Relaxed surfaces of HfZnGa2 (P4/mmm)

Miller indices refer to the conventional cell with roughly a = 4.1 Å, c = 4.0 Å. A slab's termination, or an adsorbate's site, needn't be the most stable one. Unless it was free, the lattice is the bulk crystal's, which may come from another functional.

A (111) slab (8 Ga, 4 Hf and 4 Zn atoms), relaxed in r2SCAN:
16
Lattice="5.6595 0 0 2.7778 4.9309 0 0 0 21.9515" pbc="T T F"
Ga 2.827 0.03 7.262
Ga 1.414 2.448 7.262
Zn 4.177 2.441 7.281
Hf 8.431 4.927 7.633
Ga 4.236 0.847 9.806
Zn 1.491 0.871 9.776
Ga 2.817 3.275 9.806
Hf 5.641 3.296 9.811
Hf 2.901 1.695 12.14
Ga 5.724 1.716 12.145
Ga 4.305 4.145 12.145
Zn 7.05 4.12 12.176
Hf 0.11 0.064 14.319
Ga 2.936 0.03 14.689
Ga 1.468 2.543 14.689
Zn 4.364 2.55 14.67

A (111) slab with H added as an adsorbate (24 Ga, 1 H, 12 Hf and 12 Zn atoms), relaxed in r2SCAN with the first 24 atoms held:
49
Lattice="8.4373 4.9309 0 -0.1039 9.8617 0 0 0 21.9515" pbc="T T F"
Ga 1.414 2.448 6.012
Zn 4.177 2.441 6.031
Ga 5.605 4.961 6.012
Zn 1.295 7.372 6.031
Ga 4.192 7.379 6.012
Zn 6.955 7.372 6.031
Ga 2.723 9.892 6.012
Ga 8.383 9.892 6.012
Ga 6.97 12.31 6.012
Hf 2.771 4.927 6.383
Hf 8.431 4.927 6.383
Hf 5.549 9.858 6.383
Zn 1.491 0.871 8.526
Zn 4.269 5.802 8.526
Zn 7.047 10.733 8.526
Hf -0.019 3.296 8.561
Ga 2.817 3.275 8.556
Hf 5.641 3.296 8.561
Ga 1.355 5.778 8.556
Ga 7.014 5.778 8.556
Ga -0.064 8.206 8.556
Hf 2.759 8.227 8.561
Ga 5.595 8.206 8.556
Ga 4.133 10.709 8.556
Ga 0.06 1.721 10.874
Zn 1.391 4.118 10.911
Ga 4.302 4.142 10.89
Hf 0.026 6.615 10.891
Ga 2.843 6.645 10.876
Hf 5.679 6.619 10.888
Zn 4.166 9.043 10.925
Ga 1.411 9.08 10.891
Ga 7.076 9.077 10.881
Hf 2.796 11.547 10.889
Ga 5.623 11.577 10.879
Zn 6.958 13.974 10.923
Hf 0.116 0.121 13.08
Hf 2.887 5.019 13.061
Hf 5.673 9.948 13.06
Ga 1.708 2.574 13.442
Ga 0.059 4.939 13.42
Ga 5.705 4.953 13.407
Zn 1.467 7.507 13.423
Zn 6.951 7.507 13.431
Ga 2.851 9.897 13.438
Ga 7.056 12.434 13.44
Ga 4.214 7.494 13.457
Zn 4.332 12.431 13.456
H 0.059 1.857 14.08

A (111) slab with H added as an adsorbate (24 Ga, 1 H, 12 Hf and 12 Zn atoms), relaxed in r2SCAN with the first 24 atoms held:
49
Lattice="8.4373 4.9309 0 -0.1039 9.8617 0 0 0 21.9515" pbc="T T F"
Ga 1.414 2.448 6.012
Zn 4.177 2.441 6.031
Ga 5.605 4.961 6.012
Zn 1.295 7.372 6.031
Ga 4.192 7.379 6.012
Zn 6.955 7.372 6.031
Ga 2.723 9.892 6.012
Ga 8.383 9.892 6.012
Ga 6.97 12.31 6.012
Hf 2.771 4.927 6.383
Hf 8.431 4.927 6.383
Hf 5.549 9.858 6.383
Zn 1.491 0.871 8.526
Zn 4.269 5.802 8.526
Zn 7.047 10.733 8.526
Hf -0.019 3.296 8.561
Ga 2.817 3.275 8.556
Hf 5.641 3.296 8.561
Ga 1.355 5.778 8.556
Ga 7.014 5.778 8.556
Ga -0.064 8.206 8.556
Hf 2.759 8.227 8.561
Ga 5.595 8.206 8.556
Ga 4.133 10.709 8.556
Ga 5.612 11.541 10.839
Ga 0.07 1.669 10.884
Hf 2.901 1.7 10.875
Zn 1.382 4.11 10.928
Ga 4.322 4.136 10.909
Hf 0.016 6.616 10.878
Ga 2.849 6.622 10.858
Hf 5.678 6.63 10.88
Zn 4.165 9.049 10.922
Ga 1.44 9.06 10.935
Ga 7.095 9.061 10.897
Zn 6.952 13.981 10.947
Hf 2.888 5.01 13.059
Hf 0.018 9.905 13.131
Hf 5.682 9.943 13.052
Ga 1.465 2.559 13.44
Zn 4.297 2.563 13.447
Ga 0.069 4.985 13.417
Zn 1.607 7.478 13.422
Ga 4.286 7.506 13.437
Zn 7.147 7.488 13.434
Ga 2.884 9.953 13.438
Ga 6.882 12.425 13.357
Ga 5.708 4.998 13.476
H 0.115 8.223 14.182
